Relaxed point defects in TeO3 (R-3c)

Each is one defect in a periodic cell, named by the atoms that it adds and removes. Nearby atoms may have rearranged, and its site needn't be the most stable one. Unless it was free, the lattice is the bulk crystal's, which may come from another functional.

One O vacancy (O47Te16, charge +2), loosely relaxed in r2SCAN:
63
Lattice="-4.9447 -8.5644 0 -9.8894 0 0 -4.9447 -2.8548 -8.7186" pbc="T T T"
O -13.167 -5.82 -7.712
O -15.519 -10.036 -7.562
O -10.544 -10.005 -7.617
O -13.242 -8.475 -7.64
O -8.333 -8.431 -7.647
O -15.732 -7.298 -7.613
O -10.832 -7.25 -7.606
O -8.062 -5.714 -7.63
O -5.826 -4.14 -7.635
O -13.216 -3.025 -7.635
O -8.32 -2.995 -7.631
O -10.791 -4.12 -7.536
Te -12.444 -4.482 -6.695
Te -9.889 -8.556 -6.557
Te -14.808 -8.578 -6.543
Te -7.405 -4.28 -6.544
O -16.444 -8.773 -5.483
O -9.219 -7.136 -5.455
O -6.479 -5.567 -5.467
O -13.884 -4.386 -5.456
O -8.981 -4.424 -5.459
O -6.746 -2.857 -5.45
O -13.926 -9.853 -5.44
O -8.94 -9.891 -5.442
O -11.425 -8.711 -5.434
O -14.162 -7.144 -5.443
O -11.5 -5.511 -5.421
Te -9.865 -5.7 -4.358
Te -7.405 -1.433 -4.356
Te -14.834 -5.721 -4.345
Te -7.498 -9.795 -4.205
O -10.791 -1.588 -3.359
O -13.005 -8.561 -3.272
O -10.786 -6.976 -3.284
O -5.886 -7.026 -3.295
O -13.278 -5.846 -3.254
O -8.299 -5.801 -3.261
O -5.6 -4.269 -3.285
O -10.575 -4.234 -3.345
O -8.317 -2.715 -3.267
O -3.325 -2.688 -3.266
O -5.826 -1.57 -3.264
O -8.22 -8.454 -3.19
Te -12.351 -7.137 -2.181
Te -9.878 -2.882 -2.181
Te -4.961 -2.86 -2.159
Te -7.417 -7.072 -2.142
O -11.438 -8.431 -1.092
O -6.531 -8.426 -1.121
O -13.92 -7.283 -1.079
O -8.982 -7.212 -1.051
O -11.685 -5.712 -1.09
O -6.651 -5.711 -1.091
O -8.982 -4.211 -1.133
O -4.029 -4.141 -1.105
O -11.438 -2.993 -1.089
O -6.53 -2.994 -1.06
O -9.231 -1.424 -1.119
O -4.285 -1.436 -1.06
Te -4.961 -8.562 -0.023
Te -9.878 -8.539 0
Te -12.35 -4.285 0
Te -7.417 -4.348 -0.041

One Te vacancy (O48Te15, charge -6), loosely relaxed in r2SCAN:
63
Lattice="-4.9447 -8.5644 0 -9.8894 0 0 -4.9447 -2.8548 -8.7186" pbc="T T T"
O -15.517 -9.978 -7.622
O -10.599 -9.928 -7.642
O -13.261 -8.45 -7.617
O -8.275 -8.387 -7.604
O -15.716 -7.262 -7.619
O -10.811 -7.195 -7.623
O -13.011 -5.767 -7.604
O -8.14 -5.77 -7.619
O -10.71 -4.167 -7.62
O -5.876 -4.221 -7.638
O -13.184 -2.984 -7.634
O -8.375 -2.977 -7.605
Te -9.945 -8.647 -6.617
Te -7.316 -4.292 -6.615
Te -12.402 -4.194 -6.613
Te -14.833 -8.565 -6.545
O -8.951 -9.869 -5.455
O -13.952 -9.847 -5.458
O -16.388 -8.69 -5.46
O -14.166 -7.16 -5.457
O -9.312 -7.179 -5.471
O -11.45 -5.48 -5.472
O -8.909 -4.477 -5.471
O -13.961 -4.446 -5.454
O -6.759 -2.82 -5.455
O -11.466 -8.662 -5.357
O -6.55 -5.6 -5.352
O -11.655 -2.875 -5.352
Te -14.834 -5.711 -4.363
Te -9.889 -5.71 -4.362
Te -12.361 -1.429 -4.362
Te -7.417 -1.429 -4.363
O -8.123 -8.547 -3.372
O -13.227 -5.82 -3.372
O -8.312 -2.758 -3.365
O -13.017 -8.601 -3.267
O -5.817 -6.975 -3.27
O -10.87 -6.943 -3.252
O -8.328 -5.942 -3.252
O -5.611 -4.262 -3.266
O -10.466 -4.242 -3.252
O -3.39 -2.731 -3.264
O -10.826 -1.553 -3.269
O -5.826 -1.575 -3.266
Te -4.944 -2.856 -2.179
Te -7.376 -7.228 -2.11
Te -12.463 -7.128 -2.107
Te -9.833 -2.774 -2.106
O -11.401 -8.443 -1.119
O -6.594 -8.438 -1.091
O -9.069 -7.254 -1.104
O -13.902 -7.199 -1.087
O -11.637 -5.652 -1.103
O -6.767 -5.654 -1.12
O -8.967 -4.227 -1.1
O -4.062 -4.159 -1.104
O -11.504 -3.035 -1.12
O -6.517 -2.971 -1.107
O -9.181 -1.493 -1.079
O -4.261 -1.443 -1.101
Te -12.362 -4.283 -0.002
Te -7.417 -4.283 -0.002
Te -4.943 -0.001 -0.002

One Te vacancy (O48Te15, charge -5, atomic moments summing to 0.8 μB), loosely relaxed in r2SCAN:
63
Lattice="-4.9447 -8.5644 0 -9.8894 0 0 -4.9447 -2.8548 -8.7186" pbc="T T T"
O -15.518 -9.981 -7.624
O -10.584 -9.948 -7.635
O -13.261 -8.449 -7.62
O -8.285 -8.386 -7.608
O -15.72 -7.265 -7.622
O -10.808 -7.206 -7.626
O -13.014 -5.765 -7.604
O -8.11 -5.746 -7.627
O -10.726 -4.159 -7.62
O -5.857 -4.168 -7.64
O -13.232 -3.015 -7.641
O -8.368 -2.978 -7.608
Te -9.941 -8.637 -6.606
Te -7.325 -4.28 -6.602
Te -12.4 -4.212 -6.603
Te -14.833 -8.567 -6.546
O -8.954 -9.864 -5.454
O -13.948 -9.848 -5.457
O -16.389 -8.693 -5.459
O -14.17 -7.158 -5.456
O -9.302 -7.174 -5.47
O -11.452 -5.491 -5.469
O -8.916 -4.471 -5.471
O -13.957 -4.445 -5.451
O -6.752 -2.818 -5.458
O -11.466 -8.666 -5.365
O -6.544 -5.589 -5.367
O -11.667 -2.871 -5.373
Te -14.834 -5.711 -4.362
Te -9.889 -5.711 -4.362
Te -12.361 -1.429 -4.362
Te -7.417 -1.429 -4.362
O -8.111 -8.551 -3.351
O -13.234 -5.832 -3.357
O -8.312 -2.755 -3.358
O -13.025 -8.603 -3.265
O -5.821 -6.976 -3.272
O -10.861 -6.95 -3.252
O -8.326 -5.93 -3.255
O -5.608 -4.264 -3.267
O -10.477 -4.248 -3.254
O -3.389 -2.728 -3.264
O -10.824 -1.558 -3.27
O -5.83 -1.574 -3.266
Te -4.945 -2.855 -2.177
Te -7.378 -7.209 -2.121
Te -12.452 -7.14 -2.121
Te -9.837 -2.785 -2.118
O -11.409 -8.443 -1.115
O -6.549 -8.405 -1.085
O -13.919 -7.251 -1.086
O -9.052 -7.262 -1.103
O -11.667 -5.674 -1.096
O -6.764 -5.656 -1.12
O -8.97 -4.215 -1.097
O -4.058 -4.156 -1.1
O -11.493 -3.035 -1.115
O -6.517 -2.973 -1.103
O -9.195 -1.474 -1.089
O -4.261 -1.44 -1.099
Te -12.361 -4.283 -0.002
Te -7.417 -4.283 -0.002
Te -4.944 -0.001 -0.002

One interstitial O atom (O49Te16, charge -2), loosely relaxed in r2SCAN:
65
Lattice="-4.9447 -8.5644 0 -9.8894 0 0 -4.9447 -2.8548 -8.7186" pbc="T T T"
Te -12.32 -7.156 -8.691
Te -9.914 -2.865 -8.711
Te -4.966 -2.845 -8.638
O -11.036 -4.105 -7.835
O -7.905 -5.706 -7.735
O -15.502 -9.998 -7.601
O -10.509 -9.888 -7.647
O -13.215 -8.456 -7.597
O -8.268 -8.41 -7.617
O -15.653 -7.325 -7.648
O -10.761 -7.239 -7.574
O -13.037 -5.751 -7.605
O -5.948 -4.061 -7.557
O -8.39 -2.985 -7.583
O -13.315 -2.989 -7.536
Te -14.796 -8.585 -6.516
Te -9.822 -8.527 -6.495
Te -12.386 -4.315 -6.505
Te -7.591 -4.289 -6.39
O -9.471 -5.025 -6.306
O -6.655 -2.707 -5.568
O -6.466 -5.656 -5.523
O -13.905 -9.863 -5.41
O -8.934 -9.879 -5.448
O -16.374 -8.714 -5.431
O -11.407 -8.662 -5.423
O -14.154 -7.158 -5.419
O -13.974 -4.425 -5.445
O -11.664 -2.868 -5.446
O -9.156 -7.268 -5.272
O -11.597 -5.548 -5.302
O -8.319 -4.122 -4.61
Te -9.764 -5.549 -4.479
Te -12.284 -9.98 -4.36
Te -4.979 -5.723 -4.359
Te -12.323 -1.449 -4.344
O -12.961 -8.492 -3.339
O -10.764 -6.848 -3.294
O -5.623 -4.263 -3.286
O -10.504 -4.221 -3.257
O -3.332 -2.753 -3.261
O -5.761 -1.555 -3.259
O -10.74 -1.549 -3.268
O -8.038 -8.646 -3.202
O -5.837 -7.016 -3.236
O -8.321 -5.948 -3.194
O -13.331 -5.81 -3.222
O -8.169 -2.441 -2.982
Te -12.324 -7.096 -2.229
Te -4.909 -2.875 -2.167
Te -9.825 -2.826 -2.157
Te -7.413 -7.169 -2.147
O -11.417 -8.385 -1.158
O -6.51 -8.422 -1.051
O -13.885 -7.317 -1.075
O -11.664 -5.707 -1.085
O -6.73 -5.731 -1.057
O -3.995 -4.159 -1.095
O -8.924 -4.143 -1.084
O -11.392 -3.01 -1.11
O -6.453 -3.04 -1.063
O -4.276 -1.45 -1.058
O -8.975 -7.303 -1.045
O -9.257 -1.426 -0.984
Te -12.292 -4.287 -0.004

One interstitial O atom (O49Te16, charge -1, atomic moments summing to 0.9 μB), loosely relaxed in r2SCAN:
65
Lattice="-4.9447 -8.5644 0 -9.8894 0 0 -4.9447 -2.8548 -8.7186" pbc="T T T"
Te -12.324 -7.15 -8.695
Te -17.244 -7.137 -8.716
Te -9.903 -2.864 -8.709
Te -4.948 -2.844 -8.667
O -10.979 -4.138 -7.798
O -7.938 -5.699 -7.699
O -15.489 -10.004 -7.597
O -10.519 -9.918 -7.645
O -13.22 -8.448 -7.602
O -8.273 -8.409 -7.612
O -15.67 -7.312 -7.632
O -10.758 -7.245 -7.583
O -13.037 -5.743 -7.61
O -5.894 -4.088 -7.582
O -13.295 -2.989 -7.564
O -8.356 -2.98 -7.589
Te -14.795 -8.582 -6.516
Te -9.833 -8.547 -6.509
Te -12.385 -4.311 -6.514
Te -7.485 -4.259 -6.445
O -9.441 -4.907 -6.196
O -6.488 -5.615 -5.482
O -6.627 -2.729 -5.531
O -13.889 -9.857 -5.414
O -8.939 -9.873 -5.447
O -16.37 -8.72 -5.431
O -11.411 -8.661 -5.427
O -14.159 -7.148 -5.421
O -13.965 -4.422 -5.444
O -11.669 -2.879 -5.444
O -9.175 -7.232 -5.319
O -11.588 -5.584 -5.333
O -8.442 -4.057 -4.707
Te -12.285 -9.967 -4.352
Te -9.843 -5.635 -4.412
Te -4.958 -5.717 -4.348
Te -12.324 -1.449 -4.345
O -12.977 -8.515 -3.304
O -10.775 -6.915 -3.269
O -5.614 -4.264 -3.277
O -3.334 -2.743 -3.256
O -10.738 -1.565 -3.273
O -5.77 -1.548 -3.252
O -8.04 -8.623 -3.222
O -5.84 -7.006 -3.246
O -8.322 -5.915 -3.221
O -13.305 -5.819 -3.223
O -10.524 -4.252 -3.245
O -8.173 -2.535 -3.046
Te -7.413 -7.162 -2.155
Te -12.338 -7.11 -2.196
Te -4.909 -2.866 -2.163
Te -9.833 -2.837 -2.156
O -11.432 -8.395 -1.123
O -6.504 -8.425 -1.06
O -13.9 -7.296 -1.075
O -8.975 -7.296 -1.056
O -11.667 -5.711 -1.077
O -6.735 -5.725 -1.07
O -3.997 -4.151 -1.084
O -8.935 -4.146 -1.082
O -11.4 -3.003 -1.099
O -6.461 -3.03 -1.065
O -4.266 -1.44 -1.06
O -9.234 -1.42 -1.021

One interstitial Te atom (O48Te17, charge +6), loosely relaxed in r2SCAN:
65
Lattice="-4.9447 -8.5644 0 -9.8894 0 0 -4.9447 -2.8548 -8.7186" pbc="T T T"
Te -12.363 -7.137 -8.686
O -13.287 -8.459 -7.675
O -10.751 -7.279 -7.679
O -13.043 -5.669 -7.679
O -15.568 -9.991 -7.632
O -10.574 -10.047 -7.593
O -8.284 -8.488 -7.632
O -15.776 -7.231 -7.593
O -8.196 -5.769 -7.649
O -5.738 -4.215 -7.65
O -10.733 -4.13 -7.59
O -13.231 -2.93 -7.63
O -8.316 -2.864 -7.648
Te -7.417 -4.283 -6.9
Te -14.857 -8.592 -6.583
Te -9.855 -8.57 -6.585
Te -12.375 -4.248 -6.584
O -11.461 -8.585 -5.533
O -14.066 -7.195 -5.535
O -9.229 -7.094 -5.451
O -11.563 -5.633 -5.533
O -13.968 -4.445 -5.45
O -13.894 -9.874 -5.45
O -9.013 -9.826 -5.425
O -16.371 -8.695 -5.427
O -11.712 -2.89 -5.424
O -6.568 -5.442 -5.332
O -8.85 -4.439 -5.332
O -6.838 -2.967 -5.335
Te -17.308 -9.991 -4.381
Te -12.329 -9.739 -4.395
Te -14.629 -5.867 -4.397
Te -10.128 -5.806 -4.397
Te -7.418 -4.28 -3.989
O -8.059 -8.525 -3.263
O -5.845 -6.982 -3.315
O -8.331 -5.797 -3.266
O -10.541 -4.29 -3.317
O -5.649 -4.318 -3.265
O -8.269 -2.731 -3.263
O -3.417 -2.713 -3.26
O -10.773 -1.6 -3.26
O -5.863 -1.571 -3.314
O -13.112 -8.502 -3.238
O -10.8 -7.101 -3.236
O -13.17 -5.804 -3.236
Te -7.339 -7.249 -2.066
Te -12.362 -7.138 -2.096
Te -10.027 -2.866 -2.066
Te -4.888 -2.732 -2.066
O -6.755 -5.677 -1.174
O -8.959 -4.161 -1.175
O -6.545 -3.013 -1.176
O -11.503 -8.488 -1.092
O -13.965 -7.207 -1.095
O -8.994 -7.24 -1.11
O -11.624 -5.717 -1.094
O -4.071 -4.168 -1.11
O -9.191 -1.442 -1.107
O -6.477 -8.532 -1.031
O -11.571 -2.972 -1.032
O -4.209 -1.345 -1.03
Te -14.757 -8.542 -0.01
Te -9.947 -8.509 -0.01
Te -12.382 -4.36 -0.01

One interstitial Te atom (O48Te17, charge +4), loosely relaxed in r2SCAN:
65
Lattice="-4.9447 -8.5644 0 -9.8894 0 0 -4.9447 -2.8548 -8.7186" pbc="T T T"
Te -14.853 -11.403 -8.698
Te -7.423 -7.16 -8.699
Te -14.812 -2.848 -8.697
O -13.291 -8.441 -7.729
O -10.768 -7.29 -7.73
O -13.024 -5.677 -7.732
O -15.546 -9.992 -7.643
O -10.606 -10.004 -7.634
O -8.295 -8.466 -7.643
O -15.723 -7.224 -7.634
O -8.102 -5.745 -7.564
O -10.751 -4.18 -7.628
O -5.807 -4.144 -7.563
O -13.242 -2.951 -7.641
O -8.339 -2.956 -7.565
Te -14.847 -8.575 -6.6
Te -9.875 -8.568 -6.6
Te -12.365 -4.267 -6.599
Te -7.418 -4.282 -6.623
O -9.023 -9.864 -5.479
O -13.906 -9.822 -5.502
O -16.398 -8.667 -5.481
O -11.472 -8.615 -5.537
O -14.088 -7.173 -5.536
O -9.268 -7.13 -5.501
O -11.53 -5.625 -5.535
O -13.918 -4.461 -5.504
O -11.674 -2.881 -5.479
O -6.53 -5.427 -5.222
O -8.855 -4.479 -5.222
O -6.874 -2.942 -5.22
Te -17.307 -9.991 -4.458
Te -12.36 -9.777 -4.395
Te -14.65 -5.82 -4.396
Te -10.076 -5.812 -4.394
Te -7.415 -4.282 -3.438
O -8.107 -8.621 -3.3
O -13.082 -8.485 -3.25
O -5.852 -6.976 -3.29
O -8.457 -6.087 -3.296
O -10.533 -4.286 -3.291
O -5.333 -4.275 -3.3
O -3.313 -2.71 -3.301
O -8.456 -2.476 -3.294
O -5.864 -1.579 -3.29
O -10.826 -1.516 -3.304
O -10.832 -7.085 -3.249
O -13.17 -5.837 -3.25
Te -7.402 -7.314 -2.15
Te -10.052 -2.781 -2.15
Te -4.8 -2.751 -2.152
Te -12.363 -7.137 -2.089
O -6.841 -5.652 -1.32
O -8.896 -4.1 -1.319
O -6.523 -3.102 -1.322
O -11.47 -8.474 -1.078
O -8.973 -7.302 -1.072
O -13.97 -7.245 -1.081
O -11.653 -5.695 -1.079
O -4.029 -4.117 -1.07
O -9.256 -1.433 -1.066
O -6.518 -8.517 -1.034
O -11.537 -2.944 -1.035
O -4.203 -1.389 -1.03
Te -7.419 -4.282 -0.013

One interstitial Te atom (O48Te17, charge +5, atomic moments summing to 0.9 μB), loosely relaxed in r2SCAN:
65
Lattice="-4.9447 -8.5644 0 -9.8894 0 0 -4.9447 -2.8548 -8.7186" pbc="T T T"
Te -19.736 -11.407 -8.707
Te -14.866 -11.388 -8.708
Te -17.32 -7.179 -8.708
O -13.29 -8.445 -7.721
O -10.763 -7.288 -7.723
O -13.028 -5.674 -7.724
O -15.553 -9.992 -7.638
O -10.597 -10.023 -7.615
O -8.291 -8.472 -7.637
O -15.744 -7.222 -7.615
O -8.139 -5.753 -7.583
O -10.741 -4.162 -7.611
O -5.78 -4.172 -7.584
O -13.239 -2.943 -7.636
O -8.33 -2.92 -7.585
Te -7.417 -4.281 -6.723
Te -14.847 -8.581 -6.599
Te -9.871 -8.566 -6.598
Te -12.371 -4.263 -6.598
O -13.895 -9.837 -5.486
O -9.02 -9.843 -5.459
O -16.382 -8.679 -5.461
O -11.471 -8.602 -5.54
O -14.078 -7.179 -5.541
O -9.261 -7.113 -5.486
O -11.542 -5.631 -5.54
O -13.936 -4.464 -5.486
O -11.692 -2.888 -5.458
O -6.556 -5.415 -5.227
O -8.833 -4.463 -5.227
O -6.87 -2.969 -5.228
Te -17.306 -9.991 -4.433
Te -12.347 -9.748 -4.391
Te -14.631 -5.848 -4.392
Te -10.11 -5.816 -4.392
Te -7.416 -4.283 -3.672
O -8.084 -8.582 -3.286
O -5.841 -6.982 -3.299
O -8.41 -6 -3.305
O -10.54 -4.293 -3.3
O -5.433 -4.284 -3.305
O -3.356 -2.708 -3.284
O -8.403 -2.56 -3.3
O -10.806 -1.552 -3.285
O -5.866 -1.57 -3.299
O -13.099 -8.487 -3.24
O -10.819 -7.097 -3.238
O -13.164 -5.821 -3.239
Te -7.371 -7.292 -2.114
Te -12.362 -7.136 -2.081
Te -10.048 -2.818 -2.113
Te -4.835 -2.737 -2.116
O -6.807 -5.653 -1.293
O -8.913 -4.129 -1.292
O -6.54 -3.072 -1.295
O -11.482 -8.48 -1.079
O -8.978 -7.281 -1.085
O -13.97 -7.23 -1.082
O -11.641 -5.701 -1.08
O -4.045 -4.132 -1.084
O -9.235 -1.438 -1.08
O -6.504 -8.527 -1.026
O -11.554 -2.951 -1.027
O -4.201 -1.372 -1.024
Te -7.418 -4.282 -0.012

One interstitial Te atom (O48Te17, charge +3, atomic moments summing to 0.9 μB), loosely relaxed in r2SCAN:
65
Lattice="-4.9447 -8.5644 0 -9.8894 0 0 -4.9447 -2.8548 -8.7186" pbc="T T T"
Te -14.855 -11.401 -8.699
Te -7.424 -7.161 -8.699
Te -14.81 -2.849 -8.699
O -13.295 -8.446 -7.732
O -10.764 -7.292 -7.731
O -13.029 -5.673 -7.731
O -15.553 -9.989 -7.644
O -10.602 -10.007 -7.632
O -8.292 -8.47 -7.643
O -15.726 -7.224 -7.631
O -8.111 -5.756 -7.57
O -10.754 -4.179 -7.629
O -5.797 -4.146 -7.572
O -13.238 -2.948 -7.643
O -8.346 -2.947 -7.571
Te -14.846 -8.575 -6.6
Te -9.875 -8.568 -6.6
Te -12.366 -4.268 -6.599
Te -7.418 -4.282 -6.636
O -14.075 -7.17 -5.55
O -9.021 -9.869 -5.483
O -13.914 -9.816 -5.498
O -16.4 -8.663 -5.48
O -11.476 -8.609 -5.549
O -9.268 -7.14 -5.496
O -11.536 -5.634 -5.547
O -13.911 -4.454 -5.498
O -11.668 -2.879 -5.483
O -6.513 -5.423 -5.228
O -8.859 -4.496 -5.23
O -6.885 -2.93 -5.226
Te -17.307 -9.993 -4.456
Te -12.359 -9.77 -4.391
Te -14.644 -5.824 -4.394
Te -10.083 -5.815 -4.392
Te -7.413 -4.283 -3.462
O -8.117 -8.632 -3.298
O -5.852 -6.972 -3.284
O -8.459 -6.094 -3.298
O -13.154 -5.831 -3.25
O -10.537 -4.284 -3.283
O -5.326 -4.273 -3.301
O -3.3 -2.715 -3.298
O -8.464 -2.476 -3.294
O -5.861 -1.577 -3.284
O -10.828 -1.504 -3.3
O -13.096 -8.474 -3.25
O -10.836 -7.101 -3.249
Te -4.798 -2.748 -2.15
Te -7.401 -7.317 -2.148
Te -12.364 -7.137 -2.089
Te -10.053 -2.781 -2.148
O -6.848 -5.659 -1.302
O -8.902 -4.091 -1.304
O -6.513 -3.101 -1.308
O -11.477 -8.477 -1.075
O -8.985 -7.306 -1.081
O -13.971 -7.238 -1.076
O -11.647 -5.697 -1.076
O -4.02 -4.125 -1.079
O -9.248 -1.421 -1.077
O -6.523 -8.523 -1.021
O -11.537 -2.933 -1.019
O -4.195 -1.391 -1.016
Te -7.419 -4.281 -0.014

O in place of one Te atom (O49Te15, charge +2, atomic moments summing to 1.7 μB), loosely relaxed in r2SCAN:
64
Lattice="-4.9447 -8.5644 0 -9.8894 0 0 -4.9447 -2.8548 -8.7186" pbc="T T T"
Te -7.432 -7.157 -8.711
O -10.709 -11.118 -8.171
O -13.029 -5.644 -7.751
O -15.473 -10.017 -7.655
O -8.374 -8.494 -7.702
O -13.283 -8.397 -7.663
O -10.799 -7.304 -7.663
O -8.044 -5.675 -7.673
O -10.767 -4.171 -7.685
O -13.136 -2.798 -7.694
O -15.765 -7.3 -7.634
O -8.311 -2.988 -7.613
O -5.752 -3.795 -7.472
O -11.085 -10.031 -7.405
Te -14.831 -8.587 -6.559
Te -9.919 -8.605 -6.558
Te -12.276 -4.379 -6.543
Te -7.437 -4.27 -6.513
O -13.919 -9.865 -5.455
O -9.008 -9.946 -5.537
O -16.405 -8.742 -5.478
O -14.15 -7.152 -5.483
O -9.147 -7.194 -5.541
O -11.424 -5.698 -5.501
O -6.454 -5.568 -5.535
O -13.853 -4.449 -5.472
O -9.017 -4.446 -5.462
O -11.69 -2.885 -5.518
O -11.455 -8.645 -5.391
O -6.831 -2.92 -5.297
Te -12.368 -9.964 -4.35
Te -9.834 -5.824 -4.446
Te -14.811 -5.733 -4.385
Te -12.393 -1.453 -4.415
O -8.125 -8.572 -3.384
O -10.639 -4.436 -3.373
O -10.709 -7.08 -3.325
O -5.833 -7.004 -3.308
O -8.306 -5.852 -3.315
O -5.563 -4.304 -3.296
O -3.352 -2.74 -3.298
O -10.769 -1.634 -3.328
O -5.849 -1.573 -3.277
O -13.036 -8.574 -3.225
O -13.27 -5.89 -3.213
O -8.343 -2.645 -3.129
Te -9.996 -3.055 -2.339
Te -7.418 -7.181 -2.235
Te -12.244 -7.146 -2.24
Te -4.927 -2.861 -2.207
O -6.585 -8.624 -1.339
O -11.354 -8.44 -1.164
O -8.982 -7.257 -1.119
O -6.754 -5.759 -1.116
O -11.676 -5.731 -1.098
O -4.009 -4.152 -1.119
O -9.036 -4.106 -1.088
O -11.422 -2.97 -1.098
O -6.503 -3.028 -1.132
O -4.246 -1.45 -1.111
O -13.786 -7.605 -0.899
O -8.579 -0.22 -0.286
Te -7.404 -4.309 -0.05
Te -9.825 -8.571 -0.032

O in place of one Te atom (O49Te15, charge +4, atomic moments summing to 3.5 μB), loosely relaxed in r2SCAN:
64
Lattice="-4.9447 -8.5644 0 -9.8894 0 0 -4.9447 -2.8548 -8.7186" pbc="T T T"
Te -17.317 -7.165 -8.715
O -15.447 -10.014 -7.664
O -8.377 -8.511 -7.691
O -10.774 -7.353 -7.671
O -8.05 -5.678 -7.675
O -13.031 -5.643 -7.749
O -5.793 -3.919 -7.654
O -13.244 -8.411 -7.648
O -15.76 -7.307 -7.635
O -10.722 -4.216 -7.634
O -8.288 -3.013 -7.646
O -10.784 -10.188 -7.538
O -12.75 -2.756 -7.471
O -5.101 -2.79 -7.423
Te -14.816 -8.586 -6.561
Te -9.878 -8.562 -6.514
Te -12.243 -4.455 -6.509
Te -7.524 -4.297 -6.477
O -13.916 -9.876 -5.456
O -8.99 -9.913 -5.491
O -16.406 -8.752 -5.48
O -9.118 -7.178 -5.471
O -14.153 -7.141 -5.487
O -11.445 -5.791 -5.472
O -6.481 -5.569 -5.531
O -13.861 -4.425 -5.514
O -11.643 -2.898 -5.487
O -11.448 -8.702 -5.446
O -9.083 -4.445 -5.425
O -6.802 -2.918 -5.379
Te -7.42 -9.992 -4.368
Te -9.877 -5.834 -4.388
Te -14.805 -5.71 -4.409
Te -7.424 -1.428 -4.353
O -10.698 -4.433 -3.366
O -13.046 -8.573 -3.258
O -8.058 -8.57 -3.261
O -10.705 -7.114 -3.257
O -5.86 -7.002 -3.349
O -13.243 -5.87 -3.281
O -8.333 -5.779 -3.292
O -5.574 -4.3 -3.313
O -3.348 -2.726 -3.299
O -10.748 -1.629 -3.296
O -5.862 -1.576 -3.274
O -8.333 -2.686 -3.143
Te -7.419 -7.072 -2.269
Te -9.986 -3.079 -2.328
Te -12.302 -7.156 -2.234
Te -4.933 -2.872 -2.207
O -14.816 -8.512 -1.419
O -6.226 -8.405 -1.153
O -14.124 -7.332 -1.118
O -8.882 -7.312 -1.08
O -11.721 -5.765 -1.083
O -6.728 -5.732 -1.12
O -4.003 -4.153 -1.124
O -9.037 -4.14 -1.082
O -11.414 -2.967 -1.089
O -6.497 -3.025 -1.11
O -4.268 -1.428 -1.138
O -11.522 -8.443 -1.034
Te -7.405 -4.302 -0.04
Te -4.913 -0.028 -0.025

O in place of one Te atom (O49Te15, charge -2, atomic moments summing to 1.7 μB), loosely relaxed in r2SCAN:
64
Lattice="-4.9447 -8.5644 0 -9.8894 0 0 -4.9447 -2.8548 -8.7186" pbc="T T T"
O -10.415 -11.192 -8.158
O -10.771 -7.36 -7.655
O -15.488 -9.997 -7.629
O -13.262 -8.444 -7.632
O -8.32 -8.432 -7.636
O -15.731 -7.276 -7.624
O -12.956 -5.751 -7.621
O -8.046 -5.686 -7.635
O -10.662 -4.178 -7.617
O -13.094 -2.959 -7.625
O -8.306 -2.969 -7.649
O -10.874 -10.056 -7.548
O -5.761 -3.898 -7.484
Te -12.335 -4.21 -6.599
Te -14.826 -8.575 -6.546
Te -9.857 -8.574 -6.496
Te -7.454 -4.24 -6.518
O -13.915 -9.856 -5.468
O -8.962 -9.906 -5.479
O -16.402 -8.712 -5.481
O -14.172 -7.148 -5.468
O -9.252 -7.107 -5.454
O -11.443 -5.53 -5.474
O -6.48 -5.534 -5.509
O -13.906 -4.435 -5.459
O -11.44 -8.692 -5.419
O -8.986 -4.415 -5.425
O -6.765 -2.839 -5.416
O -11.612 -2.89 -5.344
Te -14.807 -5.693 -4.379
Te -12.322 -1.449 -4.362
Te -9.933 -5.678 -4.316
Te -7.418 -1.423 -4.342
O -8.124 -8.551 -3.395
O -13.026 -8.575 -3.305
O -10.845 -6.974 -3.259
O -5.871 -6.956 -3.333
O -8.331 -5.872 -3.282
O -13.244 -5.837 -3.307
O -5.595 -4.269 -3.275
O -8.308 -2.74 -3.317
O -3.359 -2.723 -3.265
O -5.826 -1.567 -3.278
O -10.774 -1.525 -3.269
O -10.518 -4.239 -3.206
Te -7.424 -7.18 -2.195
Te -4.928 -2.851 -2.188
Te -12.429 -7.157 -2.136
Te -9.841 -2.761 -2.129
O -6.643 -8.531 -1.237
O -11.421 -8.458 -1.134
O -13.943 -7.38 -1.139
O -9.049 -7.252 -1.122
O -11.69 -5.7 -1.085
O -6.765 -5.727 -1.099
O -8.966 -4.141 -1.085
O -4.029 -4.142 -1.088
O -11.443 -2.98 -1.054
O -6.482 -3.011 -1.089
O -9.18 -1.386 -1.063
O -4.253 -1.428 -1.115
Te -9.892 -8.564 -0.025
Te -12.342 -4.278 -0.01
Te -7.407 -4.303 -0.006
